Relaxed structures from a DFT study of a vacancy of Hf in HfO2 (P21/c)

They can include metastable forms and reference structures, such as a clean host or a free molecule. Learned potentials proposed many of the starting structures, and made any amorphous part.

A periodic cell (Hf47O96, charge +1, net moment 1 μB), relaxed in HSE06:
143
Lattice="-4.2489 10.3633 -5.2169 4.2489 10.3633 5.2169 11.0918 -5.1816 -5.2374" pbc="T T T"
O 6.012 6.647 -7.775
O 6.516 3.721 -7.658
O 6.689 9.094 -7.733
O 8.615 6.196 -7.305
O 8.501 11.267 -7.05
O 8.487 0.88 -7.048
O 3.331 6.029 -7.026
Hf 5.125 4.985 -6.782
Hf 5.079 10.146 -6.78
Hf 7.284 2.372 -6.331
Hf 2.232 7.561 -6.34
Hf 7.194 7.597 -6.332
O 8.997 3.553 -6.117
O 8.994 -1.696 -6.038
O 3.888 3.488 -5.986
O 3.913 8.645 -6.015
O 8.991 8.658 -6.037
O -1.296 8.774 -5.856
O 10.785 -3.799 -5.476
O 10.84 1.269 -5.364
O 5.751 11.616 -5.362
O 5.743 1.247 -5.342
O 0.612 6.442 -5.346
O 5.719 6.433 -5.258
O 10.878 6.434 -5.337
O 0.631 11.629 -5.32
O 10.893 11.588 -5.334
O 6.226 3.919 -5.086
O 1.116 9.092 -5.133
O 6.21 9.08 -5.123
O 8.132 6.737 -4.626
O 8.069 1.726 -4.439
O 2.91 6.882 -4.412
O 2.94 12.07 -4.424
O 8.048 12.062 -4.439
Hf 9.763 2.803 -4.157
Hf -0.371 7.823 -4.24
Hf 9.734 7.977 -4.166
O -2.132 12.042 -4.232
Hf 4.66 13.172 -4.15
Hf 9.817 -2.46 -4.129
Hf 4.663 2.794 -4.147
Hf 4.631 7.96 -4.116
Hf -0.371 13.224 -4.075
Hf 9.735 13.167 -4.03
Hf 6.897 0.203 -3.714
Hf 11.989 0.209 -3.715
Hf 1.8 5.346 -3.673
Hf 6.867 5.385 -3.705
Hf 11.997 5.403 -3.693
Hf 1.758 10.588 -3.722
Hf 6.861 10.572 -3.71
Hf 11.979 10.565 -3.703
Hf 6.867 15.769 -3.708
O 8.602 -0.888 -3.425
O 8.595 4.283 -3.415
O 8.529 9.407 -3.398
O 3.419 9.457 -3.402
O -2.463 10.949 -3.424
O 3.465 14.666 -3.407
O 8.532 14.655 -3.405
O 3.46 4.244 -3.34
O 5.292 11.675 -2.752
O 5.314 1.32 -2.725
O 10.429 1.36 -2.744
O 0.243 6.48 -2.729
O 5.287 6.492 -2.693
O 10.409 6.515 -2.75
O 10.402 11.617 -2.739
O 0.193 11.705 -2.708
O 5.289 16.878 -2.73
O 0.354 9.047 -2.621
O 5.79 -1.333 -2.511
O 0.667 3.809 -2.486
O 5.788 3.842 -2.481
O 10.926 3.853 -2.517
O 5.757 9.017 -2.512
O 10.89 9.024 -2.519
O 0.7 14.23 -2.474
O 5.773 14.19 -2.518
O 7.652 6.11 -1.872
O 7.629 11.25 -1.855
O 2.507 0.902 -1.806
O 7.629 0.88 -1.83
O 2.506 6.023 -1.778
O 12.703 6.054 -1.827
O 2.463 11.202 -1.809
O 2.532 16.464 -1.787
Hf 4.234 15.312 -1.558
Hf 4.213 -0.199 -1.52
Hf -0.916 4.946 -1.508
Hf 4.215 4.932 -1.483
Hf 9.344 4.973 -1.548
Hf 4.209 10.149 -1.532
Hf 9.328 10.131 -1.535
Hf -0.908 15.329 -1.499
Hf -0.841 10.207 -1.425
Hf 1.278 2.36 -1.085
Hf 6.454 2.371 -1.104
Hf 11.563 2.369 -1.1
Hf 1.323 7.527 -1.083
Hf 6.428 7.551 -1.091
Hf 11.549 7.573 -1.091
Hf 6.465 12.737 -1.097
Hf 1.353 12.755 -1.07
Hf 1.301 17.933 -1.085
O 8.152 3.481 -0.804
O 13.353 3.478 -0.799
O 3.004 8.649 -0.82
O 8.115 8.681 -0.771
O 3.055 13.824 -0.816
O 3.019 3.424 -0.687
O 4.866 6.436 -0.098
O 9.975 6.442 -0.129
O 4.879 11.627 -0.14
O 0.031 19.386 0.012
O 0.258 3.936 0.124
O 5.381 3.937 0.128
O 10.479 3.921 0.087
O 0.246 9.12 0.085
O 5.326 9.106 0.101
O 10.456 9.103 0.097
O 0.225 14.255 0.126
O 5.36 14.3 0.105
O 2.056 6.913 0.778
O 7.193 6.883 0.777
O 12.293 6.896 0.785
O 7.209 12.038 0.772
O 2.08 12.096 0.807
O 2.037 17.375 0.88
Hf 3.777 8 1.09
Hf 8.902 7.988 1.078
Hf 3.803 13.173 1.071
Hf 6.017 5.431 1.535
Hf 6.018 10.567 1.514
O 2.641 4.33 1.822
O 2.613 9.508 1.801
O 2.637 14.702 1.781
O 7.693 9.435 1.871
O 4.462 11.687 2.445
O 4.446 6.534 2.505
O 4.932 9.043 2.72
Hf 3.369 10.25 3.68

A periodic cell (Hf47O96, charge -4), relaxed in HSE06:
143
Lattice="-4.2489 10.3633 -5.2169 4.2489 10.3633 5.2169 11.0918 -5.1816 -5.2374" pbc="T T T"
Hf 7.743 5.458 -8.824
O 6.015 6.394 -8.101
O 6.563 9.147 -7.89
O 6.649 3.815 -7.727
O 8.481 11.254 -7.053
O 8.48 0.842 -7.04
O 8.472 5.902 -7.034
O 3.338 6.036 -7.024
Hf 5.134 10.086 -6.758
Hf 5.154 5.061 -6.738
Hf 7.306 2.365 -6.322
Hf 2.192 7.551 -6.304
O 9.064 3.38 -6.059
O -1.194 8.617 -6.053
O 9.016 -1.71 -6.031
O 3.927 3.482 -6.022
O 3.88 8.623 -6.042
O 9.158 8.676 -6.036
O 10.869 -3.893 -5.397
O 5.737 11.693 -5.372
O 10.854 1.229 -5.344
O 5.731 1.251 -5.345
O 0.607 6.425 -5.344
O 10.864 6.427 -5.34
O 0.627 11.615 -5.338
O 10.84 11.623 -5.337
O 5.521 6.304 -5.176
O 6.277 3.882 -5.124
O 1.094 9.112 -5.117
O 6.072 9.252 -5.055
O 8.055 1.691 -4.426
O 2.878 6.947 -4.394
O -2.17 12.102 -4.419
O 2.929 12.09 -4.414
O 8.045 12.095 -4.442
Hf 9.606 7.972 -4.257
Hf 4.671 2.826 -4.158
O 8.003 6.91 -4.155
Hf 4.72 7.967 -4.193
Hf 4.658 13.17 -4.162
Hf 9.79 -2.387 -4.116
Hf 9.765 2.81 -4.143
Hf -0.456 7.982 -4.135
Hf -0.464 13.177 -4.13
Hf 9.765 13.191 -4.135
Hf 6.877 0.205 -3.694
Hf 11.958 0.174 -3.697
Hf 1.769 5.412 -3.698
Hf 6.841 5.431 -3.727
Hf 11.971 5.414 -3.708
Hf 1.768 10.561 -3.681
Hf 6.854 10.589 -3.733
Hf 11.973 10.552 -3.719
Hf 6.89 15.764 -3.705
O -1.604 9.479 -3.465
O 8.485 -0.955 -3.403
O 3.48 4.325 -3.417
O 8.589 4.298 -3.428
O 3.473 9.487 -3.409
O 8.588 9.552 -3.431
O 8.541 14.63 -3.413
O 3.482 14.697 -3.443
O 5.298 1.327 -2.731
O 10.412 1.378 -2.735
O 0.189 6.51 -2.72
O 5.287 6.533 -2.656
O 10.436 6.501 -2.72
O 0.2 11.704 -2.723
O 5.302 11.701 -2.745
O 10.416 11.693 -2.735
O 5.292 16.874 -2.738
O 5.756 -1.347 -2.503
O 0.685 3.84 -2.521
O 5.766 3.826 -2.505
O 10.914 3.866 -2.509
O 0.695 9.013 -2.507
O 5.799 9.029 -2.48
O 10.893 9.038 -2.513
O 0.69 14.213 -2.517
O 5.775 14.202 -2.512
O 2.502 0.857 -1.814
O 7.615 0.855 -1.812
O 2.489 6.037 -1.788
O 12.754 6.081 -1.832
O 2.506 11.234 -1.805
O 7.611 11.24 -1.796
O 2.491 16.397 -1.792
O 7.545 5.963 -1.708
Hf 9.332 10.142 -1.553
Hf 4.217 -0.217 -1.53
Hf -0.89 4.949 -1.525
Hf 4.231 4.97 -1.524
Hf 9.318 4.983 -1.549
Hf 4.223 10.138 -1.549
Hf -0.953 10.165 -1.543
Hf -0.906 15.305 -1.509
Hf 4.219 15.327 -1.541
Hf 1.33 2.379 -1.095
Hf 6.449 2.358 -1.101
Hf 11.555 2.384 -1.117
Hf 6.431 7.545 -1.088
Hf 1.316 7.562 -1.071
Hf 11.543 7.564 -1.116
Hf 1.305 12.75 -1.074
Hf 6.473 12.759 -1.099
Hf 1.311 17.927 -1.071
O 3.067 3.444 -0.822
O 8.164 3.436 -0.827
O 13.271 3.491 -0.815
O 3.046 8.643 -0.807
O 8.158 8.624 -0.831
O 3.075 13.798 -0.834
O 4.857 6.434 -0.09
O 9.957 6.458 -0.133
O 4.898 11.621 -0.135
O 0.273 3.911 0.056
O 5.362 3.93 0.104
O 10.456 3.96 0.09
O 0.248 9.095 0.136
O 5.346 9.108 0.116
O 10.45 9.11 0.095
O 0.379 14.305 0.104
O 5.367 14.299 0.099
O 0.237 19.479 0.123
O 2.059 6.934 0.811
O 7.16 6.938 0.833
O 12.266 6.898 0.767
O 2.097 12.071 0.791
O 7.185 12.107 0.807
O 2.069 17.258 0.805
Hf 3.769 7.995 1.094
Hf 8.901 7.984 1.07
Hf 3.8 13.169 1.062
Hf 5.996 5.406 1.525
Hf 6.011 10.584 1.505
O 2.65 4.358 1.761
O 2.618 9.508 1.815
O 7.733 9.514 1.774
O 2.634 14.669 1.796
O 4.47 6.561 2.497
O 4.456 11.704 2.467
O 4.931 9.054 2.731
Hf 3.37 10.163 3.711

A periodic cell (Hf47O96, charge -3, net moment 1 μB), relaxed in HSE06:
143
Lattice="-4.2489 10.3633 -5.2169 4.2489 10.3633 5.2169 11.0918 -5.1816 -5.2374" pbc="T T T"
O 5.965 6.648 -7.788
O 6.527 3.708 -7.674
O 6.71 9.071 -7.734
O 8.483 0.856 -7.05
O 3.32 6.001 -7.012
O 8.488 11.261 -7.04
Hf 5.163 4.985 -6.808
O 8.438 6.019 -6.782
Hf 5.102 10.131 -6.774
Hf 7.294 2.368 -6.343
Hf 2.219 7.539 -6.324
Hf 7.275 7.522 -6.34
O 9.043 3.409 -6.074
O -1.17 8.59 -6.064
O 8.978 -1.683 -6.032
O 3.912 3.471 -6.018
O 3.92 8.624 -6.035
O 9.027 8.647 -6.04
O 10.701 -3.804 -5.49
O 10.848 1.263 -5.359
O 5.738 1.256 -5.348
O 0.64 6.408 -5.346
O 5.723 6.422 -5.267
O 10.862 6.457 -5.316
O 0.624 11.604 -5.332
O 5.734 11.625 -5.35
O 10.86 11.576 -5.341
O 6.242 3.925 -5.098
O 1.134 9.091 -5.136
O 6.202 9.124 -5.119
O 8.045 1.724 -4.409
O 2.918 6.91 -4.404
O 2.924 12.08 -4.419
O 8.054 12.095 -4.425
O -2.183 12.208 -4.405
O 7.989 6.984 -4.331
Hf 4.671 2.817 -4.156
Hf 9.762 2.807 -4.16
Hf -0.41 7.894 -4.203
Hf 4.645 13.159 -4.153
Hf 9.835 -2.472 -4.131
Hf 4.656 7.985 -4.139
Hf 9.745 7.986 -4.144
Hf -0.529 13.151 -4.146
Hf 9.82 13.231 -4.15
Hf 6.903 0.198 -3.702
Hf 11.983 0.217 -3.715
Hf 1.777 5.365 -3.678
Hf 6.866 5.41 -3.702
Hf 11.991 5.398 -3.698
Hf 1.72 10.579 -3.695
Hf 6.884 10.595 -3.723
Hf 11.985 10.569 -3.718
Hf 6.875 15.759 -3.699
O 8.603 4.34 -3.455
O -1.287 9.598 -3.459
O 8.61 -0.886 -3.422
O 3.501 4.326 -3.418
O 3.459 9.495 -3.426
O 8.596 9.517 -3.431
O 3.473 14.676 -3.438
O 8.566 14.687 -3.435
O 10.42 11.629 -2.758
O 5.319 1.329 -2.73
O 10.415 1.341 -2.747
O 0.207 6.498 -2.731
O 5.297 6.528 -2.699
O 10.395 6.508 -2.734
O 0.206 11.733 -2.685
O 5.308 11.693 -2.748
O 5.284 16.877 -2.737
O 5.798 -1.35 -2.517
O 0.674 3.828 -2.49
O 5.792 3.845 -2.503
O 10.885 3.846 -2.515
O 0.638 9.027 -2.538
O 5.782 9.028 -2.515
O 10.895 9.008 -2.517
O 0.684 14.24 -2.47
O 5.77 14.195 -2.511
O 2.513 0.841 -1.814
O 7.615 0.849 -1.804
O 7.591 6.018 -1.779
O 2.501 6.056 -1.794
O 12.702 6.053 -1.83
O 2.503 11.234 -1.817
O 7.61 11.225 -1.812
O 2.49 16.384 -1.792
Hf 4.222 -0.23 -1.533
Hf -0.896 4.931 -1.512
Hf 4.232 4.964 -1.511
Hf 9.332 4.968 -1.539
Hf -1.005 10.231 -1.479
Hf 4.22 10.156 -1.549
Hf 9.344 10.153 -1.547
Hf -0.897 15.328 -1.512
Hf 4.205 15.317 -1.545
Hf 6.43 2.369 -1.092
Hf 11.564 2.388 -1.089
Hf 1.306 7.564 -1.086
Hf 6.434 7.556 -1.09
Hf 11.566 7.556 -1.092
Hf 1.324 12.746 -1.08
Hf 6.468 12.754 -1.093
Hf 1.286 17.966 -1.083
Hf 1.336 2.306 -0.98
O 8.162 3.434 -0.839
O 3.073 3.471 -0.844
O 13.183 3.538 -0.797
O 8.158 8.628 -0.833
O 3.028 8.659 -0.819
O 3.064 13.803 -0.813
O 4.861 6.445 -0.101
O 9.97 6.439 -0.129
O 4.892 11.621 -0.141
O 0.171 19.36 -0.036
O 5.38 3.935 0.1
O 10.438 3.934 0.103
O 0.24 3.954 0.116
O 0.233 9.119 0.115
O 5.349 9.111 0.079
O 10.455 9.114 0.096
O 0.254 14.269 0.125
O 5.364 14.279 0.113
O 2.054 6.933 0.793
O 7.166 6.916 0.809
O 12.266 6.918 0.803
O 2.089 12.07 0.8
O 7.195 12.094 0.797
O 2.063 17.3 0.826
Hf 3.781 8.006 1.08
Hf 8.903 7.982 1.068
Hf 3.812 13.153 1.097
Hf 5.986 5.394 1.536
Hf 6.013 10.581 1.507
O 2.651 4.389 1.788
O 2.606 9.485 1.818
O 7.748 9.502 1.778
O 2.624 14.665 1.793
O 4.46 11.663 2.447
O 4.433 6.549 2.502
O 4.953 9.041 2.661
Hf 3.387 10.162 3.735

A periodic cell (Hf47O96, charge -2), relaxed in HSE06:
143
Lattice="-4.2489 10.3633 -5.2169 4.2489 10.3633 5.2169 11.0918 -5.1816 -5.2374" pbc="T T T"
O 5.997 6.648 -7.798
O 6.676 9.126 -7.749
O 6.498 3.732 -7.646
O 8.709 6.293 -7.255
O 8.494 0.913 -7.065
O 8.487 11.287 -7.052
O 3.321 6.041 -7.03
Hf 5.125 5 -6.793
Hf 5.081 10.147 -6.767
Hf 7.299 7.59 -6.428
Hf 7.27 2.386 -6.333
Hf 2.194 7.554 -6.315
O -1.17 8.6 -6.066
O 9.005 -1.672 -6.023
O 3.882 3.51 -5.973
O 8.958 3.551 -6.012
O 3.909 8.645 -6.015
O 9.007 8.721 -6.025
O 10.841 -3.796 -5.468
O 10.844 1.263 -5.352
O 0.668 6.409 -5.354
O 10.88 6.417 -5.353
O 5.729 1.261 -5.341
O 5.753 6.443 -5.291
O 0.58 11.621 -5.29
O 5.732 11.624 -5.347
O 10.846 11.58 -5.335
O 6.212 3.929 -5.065
O 1.125 9.107 -5.117
O 6.24 9.101 -5.147
O 8.109 6.796 -4.578
O 8.056 1.707 -4.434
O 2.952 6.887 -4.398
O 2.935 12.072 -4.427
O 8.069 12.072 -4.442
Hf 9.749 2.827 -4.151
Hf 9.764 7.961 -4.185
Hf 9.841 -2.45 -4.131
Hf 4.653 2.813 -4.131
Hf -0.471 7.989 -4.147
Hf 4.682 7.969 -4.149
Hf 4.649 13.168 -4.141
Hf 9.811 13.24 -4.135
Hf -0.472 13.175 -3.984
Hf 6.893 0.207 -3.701
Hf 11.984 0.247 -3.72
Hf 1.765 5.401 -3.7
Hf 6.864 5.41 -3.71
Hf 11.986 5.388 -3.709
Hf 1.782 10.552 -3.698
Hf 6.9 10.586 -3.729
Hf 11.974 10.575 -3.728
Hf 6.872 15.774 -3.706
O 8.592 -0.894 -3.416
O 8.557 4.284 -3.386
O 8.568 9.429 -3.408
O -1.458 9.456 -3.405
O 3.517 9.497 -3.434
O 3.461 14.663 -3.421
O 8.541 14.676 -3.413
O 3.423 4.237 -3.316
O -2.327 12.363 -3.138
O 10.416 11.636 -2.755
O 5.303 1.331 -2.711
O 10.409 1.369 -2.742
O 0.214 6.513 -2.727
O 5.279 6.485 -2.696
O 10.411 6.505 -2.749
O 0.27 11.685 -2.7
O 5.33 11.687 -2.75
O 5.281 16.885 -2.746
O 5.786 -1.335 -2.503
O 0.643 3.845 -2.517
O 5.756 3.847 -2.456
O 10.884 3.869 -2.514
O 0.811 9.024 -2.46
O 5.81 9.004 -2.523
O 10.902 9.011 -2.516
O 0.656 14.201 -2.474
O 5.768 14.202 -2.506
O 7.641 6.105 -1.856
O 2.465 0.87 -1.75
O 7.611 0.879 -1.812
O 2.483 5.992 -1.759
O 12.741 6.083 -1.848
O 2.555 11.238 -1.814
O 7.635 11.245 -1.835
O 2.493 16.391 -1.811
Hf -0.865 10.07 -1.627
Hf 4.202 -0.21 -1.508
Hf 4.177 4.9 -1.454
Hf -0.925 4.983 -1.516
Hf 9.328 4.972 -1.536
Hf 4.251 10.147 -1.549
Hf 9.344 10.137 -1.548
Hf 4.216 15.337 -1.537
Hf -0.905 15.367 -1.508
Hf 1.21 2.397 -1.191
Hf 6.418 2.367 -1.07
Hf 11.554 2.397 -1.087
Hf 6.428 7.548 -1.092
Hf 1.351 7.555 -1.074
Hf 11.578 7.558 -1.103
Hf 1.334 12.707 -1.072
Hf 6.469 12.751 -1.095
Hf 1.3 17.968 -1.064
O 8.121 3.484 -0.799
O 13.164 3.567 -0.782
O 3.086 8.629 -0.816
O 8.14 8.658 -0.796
O 3.045 13.824 -0.813
O 2.964 3.323 -0.636
O 4.87 6.42 -0.104
O 9.988 6.454 -0.134
O 4.899 11.62 -0.146
O 0.154 19.352 -0.029
O 0.283 3.933 0.107
O 10.429 3.935 0.104
O 0.242 9.078 0.109
O 5.375 9.11 0.093
O 10.462 9.115 0.101
O 0.252 14.256 0.119
O 5.356 14.283 0.115
O 5.318 3.909 0.155
O 7.184 6.895 0.79
O 12.312 6.894 0.775
O 2.065 6.952 0.814
O 2.095 12.056 0.785
O 7.196 12.073 0.796
O 2.077 17.239 0.78
Hf 3.795 8.01 1.09
Hf 8.901 8.002 1.074
Hf 3.778 13.176 1.051
Hf 6.007 5.413 1.54
Hf 6.014 10.573 1.507
O 2.683 4.457 1.759
O 2.615 9.486 1.827
O 7.734 9.512 1.807
O 2.606 14.663 1.808
O 4.453 11.704 2.425
O 4.452 6.556 2.51
O 4.948 9.062 2.674
Hf 3.389 10.149 3.744

A periodic cell (Hf47O96, charge -1, net moment 1 μB), relaxed in HSE06:
143
Lattice="-4.2489 10.3633 -5.2169 4.2489 10.3633 5.2169 11.0918 -5.1816 -5.2374" pbc="T T T"
O 5.981 6.649 -7.788
O 6.525 3.72 -7.673
O 6.71 9.072 -7.727
O 8.511 11.269 -7.067
O 8.48 0.847 -7.038
O 3.327 6.014 -7.024
Hf 5.16 4.987 -6.804
O 8.464 6.069 -6.813
Hf 5.111 10.135 -6.773
Hf 7.294 2.383 -6.349
Hf 7.265 7.535 -6.315
Hf 2.244 7.553 -6.343
O 9.052 3.443 -6.131
O 9.008 -1.7 -6.042
O 3.898 3.494 -5.991
O 3.926 8.632 -6.03
O -1.207 8.688 -5.961
O 9.014 8.672 -6.002
O 10.793 -3.807 -5.478
O 10.846 1.247 -5.365
O 5.732 11.629 -5.355
O 5.743 1.261 -5.346
O 0.627 6.44 -5.34
O 5.72 6.424 -5.258
O 10.857 6.44 -5.308
O 0.625 11.624 -5.322
O 10.886 11.571 -5.335
O 6.241 3.924 -5.09
O 1.142 9.103 -5.147
O 6.197 9.124 -5.109
O 8.057 1.736 -4.423
O 2.922 6.893 -4.415
O 2.915 12.082 -4.411
O 8.06 12.075 -4.446
O 7.991 6.97 -4.328
O -2.019 11.875 -4.346
Hf 4.674 2.805 -4.157
Hf 9.764 2.813 -4.175
Hf -0.365 7.845 -4.245
Hf 4.653 13.163 -4.153
Hf 9.831 -2.472 -4.124
Hf 4.661 7.975 -4.131
Hf 9.735 7.997 -4.127
Hf -0.341 13.244 -4.088
Hf 9.803 13.229 -4.139
O -2.007 10.63 -3.968
Hf 6.917 0.202 -3.718
Hf 11.983 0.203 -3.714
Hf 1.801 5.365 -3.678
Hf 6.861 5.404 -3.69
Hf 11.997 5.389 -3.684
Hf 1.736 10.575 -3.704
Hf 6.881 10.598 -3.722
Hf 11.983 10.576 -3.711
Hf 6.878 15.758 -3.707
O 8.604 4.335 -3.458
O 8.621 -0.887 -3.432
O 3.466 4.263 -3.353
O 3.424 9.467 -3.414
O 8.586 9.508 -3.41
O 3.474 14.687 -3.429
O 8.554 14.674 -3.422
O 10.427 1.343 -2.761
O 10.422 11.638 -2.755
O 5.293 11.683 -2.75
O 5.327 1.321 -2.732
O 0.239 6.49 -2.734
O 5.277 6.505 -2.686
O 10.409 6.512 -2.727
O 0.189 11.748 -2.686
O 5.289 16.88 -2.733
O 0.353 9.063 -2.649
O 5.804 -1.342 -2.525
O 0.671 3.813 -2.496
O 5.777 3.838 -2.482
O 10.89 3.849 -2.53
O 5.766 9.02 -2.513
O 10.905 9.021 -2.521
O 0.707 14.248 -2.479
O 5.771 14.192 -2.518
O 2.517 0.884 -1.816
O 7.626 0.852 -1.815
O 2.499 6.039 -1.785
O 7.595 6.023 -1.777
O 12.726 6.063 -1.835
O 2.464 11.2 -1.809
O 7.616 11.245 -1.824
O 2.513 16.43 -1.773
Hf 4.219 15.32 -1.558
Hf 4.234 -0.206 -1.545
Hf -0.913 4.94 -1.513
Hf 4.205 4.943 -1.49
Hf 9.336 4.971 -1.542
Hf 4.214 10.15 -1.545
Hf 9.344 10.16 -1.544
Hf -0.977 10.289 -1.459
Hf -0.902 15.328 -1.493
Hf 1.265 2.339 -1.122
Hf 6.458 2.357 -1.109
Hf 11.564 2.387 -1.099
Hf 1.287 7.562 -1.089
Hf 6.434 7.555 -1.094
Hf 11.57 7.557 -1.097
Hf 1.336 12.748 -1.059
Hf 6.471 12.753 -1.095
Hf 1.277 17.995 -1.058
O 8.16 3.44 -0.833
O 13.169 3.546 -0.795
O 8.15 8.649 -0.818
O 2.999 8.653 -0.828
O 3.064 13.801 -0.831
O 3.019 3.428 -0.7
O 4.868 6.438 -0.096
O 9.977 6.445 -0.129
O 4.884 11.625 -0.144
O 0.141 19.357 -0.03
O 0.283 3.909 0.122
O 5.388 3.947 0.127
O 10.439 3.933 0.094
O 0.248 9.116 0.088
O 5.328 9.109 0.08
O 10.469 9.116 0.089
O 0.258 14.262 0.123
O 5.356 14.303 0.106
O 2.06 6.895 0.763
O 7.178 6.935 0.807
O 12.287 6.904 0.787
O 2.087 12.077 0.799
O 7.199 12.073 0.786
O 2.053 17.384 0.894
Hf 3.773 7.995 1.075
Hf 8.92 7.993 1.064
Hf 3.803 13.163 1.068
Hf 6.016 10.571 1.499
Hf 6.024 5.454 1.553
O 2.614 4.264 1.831
O 2.608 9.475 1.822
O 7.733 9.484 1.811
O 2.645 14.699 1.772
O 4.468 11.684 2.442
O 4.432 6.546 2.505
O 4.952 9.048 2.673
Hf 3.382 10.149 3.741

A periodic cell (Hf47O96), relaxed in HSE06:
143
Lattice="-4.2489 10.3633 -5.2169 4.2489 10.3633 5.2169 11.0918 -5.1816 -5.2374" pbc="T T T"
O 6.014 6.653 -7.771
O 6.52 3.734 -7.666
O 6.69 9.097 -7.732
O 8.625 6.211 -7.297
O 8.492 0.883 -7.05
O 8.5 11.273 -7.062
O 3.332 6.029 -7.029
Hf 5.129 4.978 -6.797
Hf 5.084 10.156 -6.779
Hf 7.276 2.378 -6.353
Hf 2.239 7.56 -6.345
Hf 7.195 7.602 -6.33
O 8.997 3.559 -6.122
O 8.989 -1.684 -6.029
O 3.884 3.494 -5.986
O 3.921 8.645 -6.018
O 8.993 8.662 -6.035
O -1.24 8.743 -5.885
O 10.765 -3.803 -5.467
O 5.74 1.257 -5.353
O 10.84 1.271 -5.369
O 0.628 6.437 -5.347
O 5.72 6.437 -5.259
O 10.881 6.432 -5.334
O 0.628 11.627 -5.324
O 5.73 11.616 -5.348
O 10.891 11.573 -5.334
O 6.223 3.922 -5.091
O 1.14 9.095 -5.131
O 6.217 9.086 -5.124
O 8.132 6.741 -4.622
O 8.064 1.73 -4.449
O 2.917 6.882 -4.413
O 2.932 12.072 -4.425
O 8.071 12.053 -4.449
Hf 4.663 2.796 -4.153
Hf 9.757 2.808 -4.16
Hf -0.36 7.819 -4.246
Hf 9.741 7.977 -4.166
O -2.131 12.036 -4.232
Hf 9.817 -2.461 -4.13
Hf 4.638 7.965 -4.119
Hf -0.375 13.227 -4.077
Hf 4.654 13.172 -4.147
Hf 9.802 13.232 -4.136
Hf 6.903 0.207 -3.723
Hf 11.984 0.214 -3.714
Hf 1.803 5.344 -3.675
Hf 6.861 5.389 -3.709
Hf 12.017 5.398 -3.667
Hf 1.758 10.588 -3.724
Hf 6.879 10.595 -3.719
Hf 11.979 10.571 -3.706
Hf 6.872 15.762 -3.712
O 8.602 -0.883 -3.424
O 8.575 4.281 -3.419
O 8.534 9.408 -3.402
O 3.423 9.46 -3.404
O -2.466 10.951 -3.413
O 3.458 14.665 -3.406
O 8.547 14.671 -3.415
O 3.464 4.246 -3.341
O 10.417 1.356 -2.757
O 10.411 6.514 -2.75
O 10.415 11.635 -2.757
O 5.318 1.323 -2.733
O 0.251 6.477 -2.731
O 5.285 6.495 -2.693
O 0.195 11.705 -2.709
O 5.294 11.681 -2.746
O 5.291 16.881 -2.735
O 0.356 9.047 -2.624
O 5.799 -1.334 -2.516
O 0.67 3.805 -2.479
O 5.784 3.845 -2.481
O 10.89 3.857 -2.53
O 5.758 9.016 -2.516
O 10.895 9.024 -2.523
O 0.696 14.23 -2.473
O 5.77 14.194 -2.514
O 7.648 6.114 -1.876
O 7.626 11.25 -1.85
O 2.511 0.892 -1.8
O 7.626 0.882 -1.83
O 2.511 6.025 -1.78
O 12.724 6.067 -1.828
O 2.467 11.204 -1.814
O 2.525 16.455 -1.785
Hf 4.217 15.319 -1.557
Hf 4.223 -0.202 -1.528
Hf -0.916 4.943 -1.508
Hf 4.213 4.929 -1.479
Hf 9.335 4.973 -1.55
Hf 4.216 10.15 -1.536
Hf 9.336 10.142 -1.548
Hf -0.909 15.338 -1.502
Hf -0.837 10.208 -1.422
Hf 1.261 2.336 -1.081
Hf 6.45 2.373 -1.106
Hf 11.563 2.389 -1.09
Hf 1.323 7.527 -1.083
Hf 6.431 7.557 -1.093
Hf 11.562 7.562 -1.098
Hf 6.464 12.742 -1.096
Hf 1.355 12.753 -1.068
Hf 1.278 17.995 -1.046
O 8.137 3.484 -0.806
O 13.172 3.544 -0.783
O 3.001 8.657 -0.82
O 8.123 8.681 -0.782
O 3.058 13.816 -0.811
O 3.014 3.418 -0.691
O 4.87 6.438 -0.098
O 9.977 6.446 -0.136
O 4.879 11.625 -0.137
O 0.151 19.369 -0.008
O 0.257 3.933 0.125
O 5.376 3.94 0.131
O 10.44 3.928 0.096
O 0.249 9.118 0.085
O 5.328 9.108 0.09
O 10.456 9.114 0.091
O 0.231 14.249 0.125
O 5.357 14.296 0.113
O 2.06 6.904 0.767
O 7.196 6.89 0.775
O 12.285 6.906 0.79
O 7.206 12.048 0.775
O 2.089 12.079 0.8
O 2.066 17.355 0.884
Hf 3.782 7.997 1.086
Hf 8.909 7.993 1.07
Hf 3.806 13.161 1.086
Hf 6.011 10.57 1.517
Hf 6.017 5.445 1.554
O 2.637 4.329 1.819
O 2.608 9.47 1.835
O 2.634 14.687 1.79
O 7.706 9.45 1.854
O 4.436 6.543 2.51
O 4.464 11.679 2.458
O 4.946 9.044 2.686
Hf 3.383 10.149 3.754
